Relaxed point defects in CdSc2O4 (Pnma)

Each is one defect in a periodic cell, named by the atoms that it adds and removes. Nearby atoms may have rearranged, and its site needn't be the most stable one. Unless it was free, the lattice is the bulk crystal's, which may come from another functional.

Sc in place of one O atom (Cd16O63Sc33, charge +3), loosely relaxed in r2SCAN:
112
Lattice="-9.46 -6.259 0 9.46 -6.259 0 0 -6.259 11.0395" pbc="T T T"
O 1.05 -10.264 0.185
O 1.065 -7.025 0.18
O 1.107 -3.878 0.185
O 1.089 -0.834 0.181
O 3.936 -10.202 0.916
O -5.546 -7.033 0.853
O 3.909 -3.943 0.89
O 3.938 -7.004 0.989
Sc -0.818 -10.189 1.113
Sc -0.825 -7.066 1.136
Sc 8.614 -7.064 1.084
Sc -0.857 -3.91 1.139
Sc -4.095 -8.604 1.253
Sc 5.356 -8.623 1.317
Sc -4.116 -5.481 1.312
Sc 5.407 -5.473 1.303
Cd 2.234 -8.635 1.396
Cd 2.289 -11.757 1.455
Cd -7.141 -8.598 1.525
Cd 2.243 -5.475 1.596
O -2.779 -10.135 1.839
O 6.679 -7.066 1.814
O -2.798 -3.936 1.836
O -2.789 -7.05 1.868
O -0.146 -5.473 2.21
O -0.176 -8.631 2.25
O -0.355 -11.812 2.408
O -0.368 -2.314 2.411
O -4.917 -8.578 3.104
O 4.72 -8.603 3.279
O -4.877 -5.458 3.251
O 4.787 -5.516 3.25
O 2.012 -10.121 3.523
O 1.94 -7.023 3.51
O -7.573 -7.069 3.553
O 1.976 -3.982 3.604
Cd -2.395 -11.698 3.815
Cd 7.008 -8.716 3.819
Cd -2.427 -8.607 3.756
Cd -2.549 -5.535 3.887
Sc 0.771 -11.608 4.047
Sc -8.751 -8.737 4.084
Sc 0.633 -8.58 4.126
Sc 0.522 -5.53 4.105
Sc 3.832 -7.017 4.199
Sc -5.436 -10.181 4.271
Sc -5.563 -7.077 4.308
Sc 3.96 -10.141 4.353
O -0.754 -10.129 4.549
O -0.919 -4.065 4.513
O -0.836 -7.096 4.576
O -3.436 -10.185 5.288
O -3.634 -6.958 5.312
O 5.865 -10.188 5.412
O -2.861 -13.311 5.463
O -5.675 -8.666 5.565
O -5.829 -11.768 5.704
O 3.651 -8.44 5.697
O 0.067 -14.74 5.937
O 3.25 -11.663 5.918
O 0.266 -11.982 5.98
O 0.734 -8.604 6.197
O 0.6 -5.486 6.189
Sc -0.706 -10.177 6.647
Sc -3.779 -8.597 6.591
Sc 8.51 -10.196 6.656
Sc 5.506 -8.585 6.745
Sc -0.66 -7.07 6.716
Sc -1.082 -13.347 6.807
Sc 5.392 -11.736 6.793
Sc -3.969 -11.647 6.764
Cd -7.494 -10.254 6.867
Cd 2.548 -9.557 7.207
Cd 2.438 -6.763 7.193
Sc 1.725 -12.161 7.328
O 7.402 -11.818 7.425
O -1.871 -8.626 7.415
Cd 3.095 -14.406 7.607
O -2.023 -11.61 7.603
O -2.097 -14.942 7.662
O -4.599 -13.253 7.864
O -4.522 -10.052 7.912
O 4.793 -10.121 7.904
O 4.993 -13.373 7.985
O 0.663 -10.407 8.271
O 0.125 -16.453 8.51
O 0.273 -13.216 8.479
O 0.38 -7.07 8.492
O 2.754 -11.826 9.199
O -6.712 -11.747 9.201
O 2.772 -8.595 9.264
Cd -2.396 -7.057 9.345
Cd -2.446 -10.152 9.38
Cd 7.089 -10.19 9.418
Cd -2.43 -13.292 9.487
Sc 0.724 -14.87 9.703
Sc -8.743 -11.734 9.748
Sc -5.418 -13.3 9.787
Sc -5.409 -10.207 9.813
Sc 4.019 -10.196 9.82
Sc 0.762 -8.613 9.763
O 2.789 -14.881 9.876
Sc 4.093 -13.286 9.962
Sc 0.71 -11.739 9.954
O -4.031 -14.878 10.222
O 5.459 -11.705 10.246
O -4.013 -11.754 10.254
O -3.968 -8.597 10.29
O -1.152 -8.649 10.64
O -1.174 -14.863 10.704
O 8.252 -11.782 10.706
O -1.212 -11.707 10.712

Sc in place of one O atom (Cd16O63Sc33, charge +5), loosely relaxed in r2SCAN:
112
Lattice="-9.46 -6.259 0 9.46 -6.259 0 0 -6.259 11.0395" pbc="T T T"
O 1.098 -7.064 0.148
O 1.099 -3.893 0.147
O 1.121 -10.154 0.227
O -8.338 -7.063 0.225
O 3.962 -10.156 0.826
O -5.496 -7.055 0.822
O 3.905 -7.024 0.943
O 3.906 -3.928 0.942
Sc -0.816 -10.161 1.151
Sc -0.8 -7.059 1.173
Sc 8.646 -7.057 1.152
Sc -0.801 -3.9 1.173
Sc -4.095 -8.612 1.255
Sc 5.362 -8.598 1.257
Sc -4.071 -5.475 1.298
Sc 5.392 -5.476 1.308
Cd -7.048 -5.477 1.385
Cd -7.19 -8.611 1.54
Cd 2.269 -8.601 1.542
Cd 2.22 -5.476 1.551
O -2.785 -10.151 1.805
O 6.675 -7.062 1.804
O -2.782 -7.025 1.841
O -2.781 -3.927 1.846
O -0.139 -5.478 2.273
O -0.417 -11.739 2.457
O -0.348 -8.639 2.466
O -0.343 -2.319 2.464
O -4.761 -8.629 3.23
O 4.697 -8.582 3.234
O -4.931 -5.475 3.224
O 4.847 -5.475 3.321
O 2.044 -10.055 3.365
O -7.412 -7.16 3.364
O 1.97 -7.008 3.61
O 1.973 -3.953 3.607
Cd 7.026 -8.71 3.732
Cd -2.439 -8.488 3.736
Cd -2.311 -11.723 3.818
Sc 0.951 -11.739 3.898
Cd -2.524 -5.469 3.968
Sc 0.57 -5.48 4.174
Sc -5.554 -10.197 4.254
Sc 3.942 -10.096 4.261
Sc -8.739 -8.619 4.269
Sc 0.714 -8.599 4.268
Sc -5.513 -7.115 4.26
Sc 3.904 -7.012 4.254
O -0.861 -7.056 4.675
O -0.857 -3.89 4.678
O -0.104 -13.026 5.117
O -0.115 -10.46 5.106
O -3.04 -13.424 5.422
O 5.722 -10.278 5.367
O -3.034 -10.04 5.427
O -3.73 -6.933 5.367
O -5.859 -8.726 5.713
O 3.589 -8.482 5.72
O -5.724 -11.736 5.768
O 2.497 -11.736 5.823
O 0.786 -15.079 6.32
O 0.751 -8.413 6.32
O 0.759 -5.481 6.264
Sc -1.273 -13.608 6.624
Sc -1.251 -9.854 6.63
Sc -3.876 -11.732 6.732
Sc 0.68 -11.742 6.748
Sc 5.439 -8.681 6.737
Sc -4.016 -8.53 6.739
Sc 8.842 -10.241 6.809
Sc -0.627 -6.966 6.807
Sc 5.578 -11.735 6.874
Cd -7.066 -10.303 7.145
Cd 2.378 -6.926 7.146
Cd 2.524 -13.704 7.25
O -1.755 -11.733 7.304
Cd 2.526 -9.786 7.253
O 7.48 -11.734 7.51
O -2.076 -15.118 7.579
O -2.077 -8.354 7.589
O -4.344 -13.286 7.926
O 4.71 -13.281 7.879
O -4.357 -10.184 7.924
O 4.715 -10.189 7.881
O 0.404 -13.167 8.219
O 0.406 -10.313 8.22
O 0.27 -16.457 8.633
O 0.278 -7.018 8.627
O -6.662 -11.737 9.077
O 2.762 -14.911 9.203
O 2.763 -8.561 9.195
O 2.744 -11.735 9.326
Cd -2.427 -13.317 9.511
Cd -2.428 -10.155 9.509
Cd 7.101 -10.202 9.471
Cd -2.362 -7.013 9.475
Sc 0.748 -14.878 9.765
Sc -5.38 -13.305 9.756
Sc -8.691 -11.739 9.832
Sc 0.764 -11.738 9.829
Sc -5.383 -10.168 9.759
Sc 0.749 -8.598 9.766
Sc 4.002 -13.278 9.851
Sc 4.005 -10.195 9.851
O -4.011 -14.909 10.223
O -3.992 -11.735 10.249
O 5.447 -11.737 10.23
O -4.013 -8.564 10.225
O -1.155 -14.84 10.719
O -1.173 -11.737 10.68
O -1.153 -8.636 10.717
O 8.301 -11.739 10.773

Sc in place of one O atom (Cd16O63Sc33, charge -1), loosely relaxed in r2SCAN:
112
Lattice="-9.46 -6.259 0 9.46 -6.259 0 0 -6.259 11.0395" pbc="T T T"
O 1.187 -7.016 0.182
O 1.212 -3.917 0.151
O 1.188 -10.189 0.295
O -8.271 -7.027 0.295
O 4.027 -10.186 0.947
O -5.445 -7.028 0.941
O 4.1 -7.025 0.89
O 4.043 -3.924 0.906
Sc -0.716 -7.027 1.141
Sc -0.702 -3.924 1.139
Sc -0.725 -10.172 1.201
Sc 8.739 -7.023 1.216
Sc -3.996 -8.597 1.327
Sc 5.489 -8.627 1.332
Sc -4.047 -5.483 1.357
Sc 5.431 -5.48 1.408
Cd 2.308 -5.477 1.521
Cd -7.124 -8.587 1.608
Cd 2.355 -8.605 1.564
Cd 2.319 -11.729 1.711
O -2.717 -10.17 1.907
O -2.693 -7.035 1.93
O 6.75 -7.04 1.913
O -2.679 -3.932 1.919
O -0.069 -8.576 2.307
O -0.085 -5.465 2.328
O -0.07 -2.374 2.305
O -0.135 -11.725 2.384
O -4.816 -8.602 3.191
O 4.652 -8.604 3.193
O -4.882 -5.47 3.195
O 4.72 -5.468 3.248
O 2.045 -7.034 3.553
O 2.04 -3.889 3.573
O 1.982 -13.268 3.68
O 1.985 -10.183 3.683
Cd -2.244 -5.457 3.731
Cd -2.42 -11.718 3.921
Cd -2.405 -8.577 3.886
Cd 7.049 -8.598 3.913
Sc -8.796 -8.613 4.177
Sc 0.679 -8.575 4.163
Sc 0.757 -5.46 4.227
Sc 0.623 -11.72 4.256
Sc -5.471 -10.15 4.352
Sc 3.961 -10.154 4.364
Sc 3.991 -7.05 4.352
Sc -5.496 -7.045 4.359
O -0.837 -13.325 4.561
O -0.841 -10.103 4.561
O -0.714 -6.975 4.622
O -0.718 -3.955 4.646
O 5.976 -10.121 5.25
O -3.478 -7.075 5.25
O -3.505 -10.156 5.4
O 5.934 -7.026 5.38
O 3.822 -11.735 5.729
O -5.852 -8.66 5.72
O 3.598 -8.537 5.728
O -5.898 -11.733 5.756
O 0.558 -14.839 6.215
O 0.57 -8.594 6.221
O 0.392 -11.695 6.27
O 0.849 -5.478 6.307
Sc 5.929 -11.726 6.462
Sc -0.905 -13.27 6.69
Sc -0.951 -10.144 6.684
Sc -4.029 -11.734 6.764
Sc 8.854 -10.134 6.823
Sc -4.001 -8.58 6.759
Sc 5.473 -8.624 6.766
Sc -0.581 -7.01 6.761
Cd -6.982 -10.235 7.233
Cd 2.475 -7.038 7.242
Cd 1.956 -13.659 7.271
Cd 1.89 -9.889 7.252
O -2.012 -14.913 7.364
O -2.106 -11.716 7.443
O -2.018 -8.473 7.419
O -1.797 -5.459 7.372
Sc 3.618 -11.739 7.704
O -4.612 -13.333 7.932
O -4.644 -10.125 7.927
O 5.077 -13.162 7.977
O 5.027 -10.286 7.957
O 0.495 -16.41 8.565
O 0.38 -7.036 8.595
O -0.092 -13.341 8.693
O -0.112 -10.124 8.689
O -6.609 -11.732 9.224
Cd -2.276 -13.479 9.404
Cd -2.278 -10.267 9.443
Cd -2.333 -7.107 9.429
O 2.768 -8.377 9.541
O 2.812 -15.018 9.67
O 3.078 -11.757 9.719
Sc 0.812 -11.741 9.695
Cd 6.726 -10.634 9.735
Sc 0.74 -14.881 9.882
Sc 4.064 -13.532 9.881
Sc -5.318 -13.22 9.874
Sc -8.61 -11.731 9.876
Sc -5.328 -10.238 9.883
Sc 3.926 -9.92 9.893
Sc 0.729 -8.588 9.865
O -3.951 -14.814 10.269
O -3.873 -11.747 10.293
O -3.887 -8.7 10.265
O -1.139 -14.909 10.84
O -1.078 -11.742 10.793
O 8.47 -11.746 10.829
O -1.145 -8.565 10.828

Sc in place of one O atom (Cd16O63Sc33, charge -3), loosely relaxed in r2SCAN:
112
Lattice="-9.46 -6.259 0 9.46 -6.259 0 0 -6.259 11.0395" pbc="T T T"
O -1.075 -11.763 0.022
O 1.089 -4 0.058
O 1.202 -6.816 0.229
O 1.177 -10.214 0.328
O -8.264 -7.087 0.342
Sc 2.792 -5.396 0.405
O 4.274 -6.761 0.547
O 4.355 -4.014 0.505
O -5.351 -3.95 0.716
O -5.377 -7.056 0.763
Sc 5.422 -8.58 1.119
Sc -3.971 -5.446 1.139
Sc -0.795 -3.893 1.133
Sc -3.924 -8.578 1.18
Sc -0.688 -6.985 1.22
Sc -0.651 -10.127 1.299
Sc 8.774 -7.066 1.304
Sc 5.679 -5.429 1.337
Cd 2.385 -8.53 1.458
Cd 2.462 -11.679 1.59
Cd -6.969 -8.497 1.607
O -2.774 -3.858 1.832
O 6.748 -7.115 1.921
O -2.691 -7.009 1.87
O -2.638 -10.065 1.959
O 0.025 -8.49 2.354
O -0.219 -2.451 2.448
O -0.236 -11.737 2.476
O -0.291 -5.389 2.49
Cd 1.93 -4.649 2.581
O 4.266 -8.476 2.813
O -4.949 -5.443 2.937
O -4.874 -8.624 2.989
O 4.729 -5.39 3.076
O 1.959 -10.168 3.526
O -7.491 -7.053 3.601
Cd -2.354 -8.569 3.843
Cd 7.134 -8.575 3.795
O 1.92 -6.831 3.756
Cd -2.391 -5.421 3.769
Cd -2.318 -11.684 3.919
Sc 3.95 -10.108 4.142
Sc 0.732 -11.707 4.227
Sc -5.449 -7.009 4.193
Sc 3.967 -6.955 4.199
Sc -8.83 -8.579 4.332
Sc 0.784 -8.549 4.251
Sc -5.427 -10.104 4.368
O -0.778 -13.25 4.631
O -0.699 -10.068 4.603
Sc 0.453 -5.513 4.559
O 1.882 -3.907 4.57
O -0.782 -7.11 4.724
O -0.841 -3.912 4.769
O 5.886 -10.072 5.021
O -3.494 -6.977 5.087
O -3.476 -10.158 5.23
O 5.947 -7.03 5.155
O 3.695 -11.66 5.453
O 3.619 -8.549 5.468
O -5.629 -8.495 5.58
O -5.709 -11.763 5.655
O 0.508 -14.779 6.336
O 0.603 -11.689 6.269
O 0.742 -8.564 6.341
Sc 5.577 -11.692 6.486
Sc 5.51 -8.59 6.507
O 0.657 -5.572 6.531
Sc -3.864 -8.575 6.626
Sc -0.741 -13.261 6.723
Sc -3.915 -11.734 6.666
Sc -0.616 -10.116 6.701
Sc 8.771 -10.11 6.899
Sc -0.702 -7.052 6.861
O -1.965 -5.432 7.108
Cd 2.526 -11.937 7.244
Cd -6.994 -10.844 7.222
Cd 2.539 -7.731 7.176
O -2.068 -14.819 7.31
O -1.931 -8.624 7.34
Cd 2.444 -14.548 7.377
O -1.965 -11.699 7.367
O 4.806 -10.16 7.61
O -4.703 -13.332 7.746
O 5.251 -13.211 7.818
O -4.319 -10.143 7.879
O 0.079 -10.108 8.637
O -0.064 -13.38 8.729
O 0.014 -7.028 8.804
O -0.094 -16.46 8.876
Cd -2.264 -13.383 9.34
Cd -2.336 -10.126 9.258
O 2.776 -8.517 9.279
O -6.722 -11.775 9.446
Sc 4.126 -13.387 9.452
O 2.955 -11.537 9.497
Sc 4.253 -9.908 9.466
Cd -2.333 -6.937 9.481
Cd 7.12 -10.424 9.552
Sc -5.334 -13.2 9.734
Sc 0.522 -11.719 9.69
Sc -5.425 -10.149 9.66
Sc 0.774 -14.884 9.876
Sc 0.752 -8.613 9.865
Sc -8.731 -11.754 9.956
O 2.833 -14.792 10.099
O -3.86 -14.723 10.092
O -3.91 -11.736 10.084
O -3.898 -8.594 10.086
O -1.229 -11.721 10.799
O -1.159 -8.587 10.847
O -1.092 -14.83 10.933

Sc in place of one O atom (Cd16O63Sc33, charge +2, atomic moments summing to 0.6 μB), loosely relaxed in r2SCAN:
112
Lattice="-9.46 -6.259 0 9.46 -6.259 0 0 -6.259 11.0395" pbc="T T T"
O 1.036 -10.213 0.108
O 1.066 -7.036 0.148
O 1.104 -3.909 0.095
O 1.08 -0.831 0.07
O -5.575 -7.048 0.933
O 3.901 -3.954 0.931
O 3.92 -10.207 0.96
O 3.94 -7.022 1.026
Sc -0.804 -10.189 1.095
Sc -0.816 -7.074 1.12
Sc 8.655 -7.065 1.052
Sc -0.841 -3.937 1.093
Sc -4.094 -8.622 1.273
Sc 5.382 -8.64 1.349
Sc -4.123 -5.488 1.336
Sc 5.431 -5.481 1.331
Cd 2.23 -11.753 1.401
Cd 2.233 -8.634 1.383
Cd 2.259 -2.358 1.481
Cd 2.251 -5.484 1.573
O 6.713 -7.083 1.697
O -2.748 -10.15 1.812
O -2.776 -7.052 1.842
O -2.773 -3.952 1.769
O -0.066 -11.79 2.219
O -0.114 -8.638 2.214
O -0.072 -5.487 2.155
O -0.095 -2.358 2.197
O -4.8 -8.612 3.157
O 4.81 -8.639 3.328
O -4.782 -5.461 3.301
O 4.842 -5.529 3.276
O 1.973 -7.031 3.533
O 2.051 -10.148 3.575
O -7.546 -7.112 3.644
O 1.984 -3.975 3.651
Cd -2.429 -8.676 3.762
Cd -2.533 -5.575 3.839
Cd -2.36 -11.848 3.915
Cd 7.04 -8.546 3.877
Sc 0.771 -11.654 4.034
Sc -8.799 -8.731 4.02
Sc 0.655 -8.604 4.094
Sc 0.539 -5.529 4.07
Sc 3.878 -7.043 4.231
Sc -5.432 -10.199 4.312
Sc -5.524 -7.093 4.329
O -0.965 -4.048 4.319
Sc 3.963 -10.173 4.386
O -0.742 -10.192 4.479
O -0.826 -7.11 4.521
O -3.364 -10.216 5.349
O -3.566 -6.958 5.351
O 6.08 -10.181 5.581
O -5.577 -8.661 5.587
O -3.045 -13.297 5.685
O -5.759 -11.801 5.666
O 3.674 -8.532 5.669
O -0.156 -14.795 5.862
O 3.349 -11.748 5.876
O 0.322 -11.992 6.007
O 0.636 -8.638 6.134
O 0.434 -5.368 6.134
Sc 8.11 -10.22 6.44
Sc -0.71 -10.197 6.602
Sc -3.721 -8.609 6.596
Sc -0.655 -7.06 6.682
Sc 5.338 -11.771 6.833
Sc -3.953 -11.675 6.792
Cd -8.055 -9.838 6.841
Sc 5.422 -8.553 6.848
Sc -1.089 -13.335 6.854
Sc 1.843 -12.094 7.307
Cd 2.435 -9.176 7.275
Cd 2.439 -6.205 7.278
O -1.824 -8.629 7.449
O 7.358 -11.874 7.474
Cd 3.176 -14.602 7.628
O -1.998 -11.609 7.646
O -2.162 -14.898 7.726
O -4.745 -13.218 7.923
O 4.707 -10.153 7.92
O 4.964 -13.413 8.008
O -4.504 -10.05 7.954
O 0.725 -10.409 8.21
O 0.362 -13.235 8.412
O 0.538 -7.048 8.371
O -0.029 -16.436 8.55
O 2.759 -11.868 9.211
O -6.723 -11.709 9.378
Cd -2.456 -10.16 9.385
Cd 7.102 -10.199 9.41
O 2.761 -8.632 9.38
Cd -2.436 -7.069 9.365
Cd -2.475 -13.309 9.529
Sc 0.705 -14.878 9.709
Sc -8.787 -11.717 9.723
Sc 0.742 -8.609 9.731
Sc 3.998 -10.223 9.835
O 2.788 -14.878 9.851
Sc -5.48 -13.314 9.858
Sc 0.715 -11.765 9.906
Sc -5.395 -10.207 9.863
Sc 4.081 -13.297 9.993
O -4.057 -14.888 10.241
O -4.026 -11.776 10.291
O 5.453 -11.713 10.265
O -3.975 -8.611 10.319
O -1.154 -8.652 10.584
O -1.181 -14.848 10.707
O 8.251 -11.795 10.685
O -1.201 -11.733 10.673

Sc in place of one O atom (Cd16O63Sc33, charge +4, atomic moments summing to 0.7 μB), loosely relaxed in r2SCAN:
112
Lattice="-9.46 -6.259 0 9.46 -6.259 0 0 -6.259 11.0395" pbc="T T T"
O 1.055 -10.232 0.169
O 1.073 -7.041 0.181
O 1.098 -3.876 0.186
O 1.085 -0.815 0.17
O 3.907 -10.19 0.904
O -5.554 -7.04 0.864
O 3.895 -3.936 0.922
O 3.915 -7.022 0.979
Sc -0.835 -10.185 1.1
Sc -0.848 -7.059 1.132
Sc 8.609 -7.055 1.072
Sc -0.869 -3.905 1.138
Sc -4.119 -8.603 1.28
Sc 5.344 -8.624 1.314
Sc -4.134 -5.483 1.326
Sc 5.393 -5.478 1.309
Cd 2.279 -11.755 1.454
Cd -7.172 -8.587 1.514
Cd 2.212 -8.635 1.457
Cd 2.229 -5.474 1.596
O -2.795 -10.143 1.842
O 6.671 -7.064 1.797
O -2.806 -7.044 1.874
O -2.812 -3.939 1.851
O -0.208 -8.627 2.246
O -0.168 -5.471 2.207
O -0.361 -11.799 2.384
O -0.368 -2.305 2.401
O -4.895 -8.567 3.182
O 4.697 -8.602 3.273
O -4.921 -5.481 3.258
O 4.776 -5.543 3.261
O 1.992 -10.104 3.529
O -7.587 -7.061 3.539
O 1.915 -7.032 3.509
O 1.973 -3.997 3.601
Cd -2.4 -11.702 3.815
Cd 6.998 -8.722 3.801
Cd -2.453 -8.603 3.765
Cd -2.572 -5.537 3.915
Sc 0.754 -11.6 4.027
Sc -8.743 -8.744 4.083
Sc 0.593 -8.58 4.125
Sc 0.502 -5.53 4.095
Sc -5.427 -10.204 4.246
Sc 3.8 -7.033 4.204
Sc -5.61 -7.065 4.347
Sc 3.949 -10.144 4.359
O -0.788 -10.131 4.546
O -0.901 -4.025 4.534
O -0.873 -7.079 4.585
O -3.482 -10.176 5.298
O -3.709 -7.002 5.34
O 5.852 -10.213 5.392
O -2.79 -13.338 5.457
O -5.9 -8.751 5.629
O -5.832 -11.774 5.72
O 3.68 -8.436 5.711
O 3.26 -11.649 5.921
O 0.26 -14.778 6.012
O 0.262 -11.979 5.96
O 0.718 -8.615 6.191
O 0.644 -5.501 6.176
Sc -0.716 -10.182 6.644
Sc -3.783 -8.616 6.635
Cd -7.349 -10.271 6.742
Sc 8.611 -10.208 6.676
Sc 5.551 -8.601 6.737
Sc -0.652 -7.069 6.72
Sc -1.015 -13.374 6.805
Sc -3.952 -11.667 6.769
Sc 5.41 -11.735 6.805
Cd 2.558 -9.509 7.22
Cd 2.438 -6.765 7.221
Sc 1.72 -12.054 7.321
O 7.44 -11.799 7.428
O -1.887 -8.632 7.414
Cd 3.069 -14.302 7.599
O -2.011 -11.634 7.605
O -2.032 -14.976 7.652
O -4.547 -13.276 7.874
O -4.585 -10.076 7.886
O 4.827 -10.116 7.923
O 5.035 -13.375 8.004
O 0.656 -10.382 8.28
O 0.382 -16.415 8.408
O 0.333 -13.215 8.466
O 0.391 -7.064 8.488
O -6.683 -11.763 9.191
O 2.765 -11.81 9.208
O 2.774 -8.59 9.276
Cd -2.443 -10.162 9.391
Cd 7.038 -10.189 9.415
Cd -2.392 -7.054 9.352
Cd -2.437 -13.29 9.47
Sc 0.697 -14.862 9.734
O 2.773 -14.883 9.676
Sc -8.712 -11.72 9.73
Sc -5.4 -13.307 9.796
Sc -5.413 -10.216 9.815
Sc 4.012 -10.191 9.839
Sc 0.756 -8.607 9.767
Sc 4.095 -13.281 9.967
Sc 0.721 -11.74 9.955
O -4.03 -14.882 10.251
O -4.013 -11.748 10.263
O 5.445 -11.71 10.262
O -3.988 -8.613 10.286
O -1.162 -8.642 10.636
O -1.19 -14.867 10.683
O 8.267 -11.754 10.66
O -1.207 -11.713 10.702

Sc in place of one O atom (Cd16O63Sc33, charge +6, atomic moments summing to 0.9 μB), loosely relaxed in r2SCAN:
112
Lattice="-9.46 -6.259 0 9.46 -6.259 0 0 -6.259 11.0395" pbc="T T T"
O 1.101 -7.067 0.149
O 1.102 -3.888 0.148
O 1.115 -10.161 0.208
O -8.345 -7.054 0.206
O 3.957 -10.154 0.828
O -5.501 -7.058 0.826
O 3.897 -7.024 0.94
O 3.898 -3.928 0.938
Sc -0.815 -10.17 1.145
Sc 8.645 -7.047 1.144
Sc -0.803 -7.057 1.168
Sc -0.804 -3.902 1.167
Sc -4.095 -8.617 1.258
Sc 5.362 -8.594 1.26
Sc -4.079 -5.475 1.299
Sc 5.374 -5.476 1.294
Cd -7.055 -5.478 1.352
Cd -7.181 -8.601 1.507
Cd 2.276 -8.611 1.511
Cd 2.218 -5.477 1.554
O -2.788 -10.163 1.8
O 6.672 -7.051 1.8
O -2.785 -7.027 1.849
O -2.785 -3.925 1.852
O -0.135 -5.478 2.261
O -0.417 -11.739 2.491
O -0.366 -8.647 2.464
O -0.364 -2.31 2.46
O -4.761 -8.634 3.239
O 4.696 -8.577 3.241
O -4.939 -5.476 3.224
O 4.817 -5.476 3.31
O 2.039 -10.046 3.361
O -7.417 -7.174 3.36
O 1.957 -7.008 3.608
O 1.959 -3.953 3.605
Cd 7.014 -8.716 3.74
Cd -2.448 -8.486 3.744
Cd -2.358 -11.727 3.775
Sc 1 -11.741 3.898
Cd -2.534 -5.471 3.955
Sc -5.57 -10.2 4.25
Sc -8.741 -8.644 4.206
Sc 0.717 -8.578 4.212
Sc 0.549 -5.48 4.164
Sc 3.948 -10.099 4.262
Sc -5.509 -7.114 4.263
Sc 3.889 -7.01 4.252
O -0.863 -7.047 4.666
O -0.861 -3.9 4.668
O -0.023 -13.002 5.202
O -0.033 -10.497 5.197
O -2.997 -13.411 5.429
O 5.725 -10.272 5.365
O -2.992 -10.056 5.433
O -3.73 -6.938 5.365
O -5.864 -8.742 5.726
O 3.589 -8.47 5.728
O -5.728 -11.735 5.765
O 2.549 -11.739 5.84
O 0.744 -15.018 6.281
O 0.721 -8.461 6.282
O 0.77 -5.476 6.253
Sc -1.278 -13.567 6.668
Sc -3.891 -11.733 6.741
Sc -1.261 -9.899 6.674
Sc 5.448 -8.677 6.74
Sc -4.006 -8.535 6.741
Sc 0.744 -11.741 6.799
Sc 8.8 -10.242 6.797
Sc -0.662 -6.968 6.795
Sc 5.568 -11.736 6.868
Cd -7.077 -10.3 7.153
Cd 2.372 -6.923 7.152
Cd 2.558 -13.708 7.264
Cd 2.555 -9.77 7.263
O -1.79 -11.735 7.383
O 7.485 -11.734 7.487
O -2.065 -15.118 7.581
O -2.064 -8.354 7.588
O -4.346 -13.29 7.926
O 4.736 -13.288 7.89
O -4.356 -10.179 7.926
O 4.737 -10.183 7.889
O 0.42 -13.178 8.242
O 0.423 -10.301 8.241
O 0.312 -16.445 8.579
O 0.315 -7.027 8.578
O -6.664 -11.737 9.075
O 2.76 -14.91 9.202
O 2.761 -8.561 9.197
O 2.739 -11.735 9.301
Cd -2.435 -13.309 9.532
Cd -2.437 -10.16 9.531
Cd 7.081 -10.191 9.479
Cd -2.38 -7.021 9.48
Sc 0.737 -14.869 9.76
Sc -5.381 -13.306 9.757
Sc -8.702 -11.737 9.809
Sc -5.383 -10.168 9.76
Sc 0.738 -8.603 9.759
Sc 4 -13.277 9.856
Sc 0.762 -11.737 9.85
Sc 4.002 -10.195 9.854
O -4.015 -14.907 10.229
O 5.443 -11.736 10.227
O -4.016 -8.565 10.231
O -3.999 -11.735 10.255
O -1.159 -14.846 10.717
O -1.179 -11.736 10.693
O -1.158 -8.629 10.717
O 8.3 -11.737 10.752
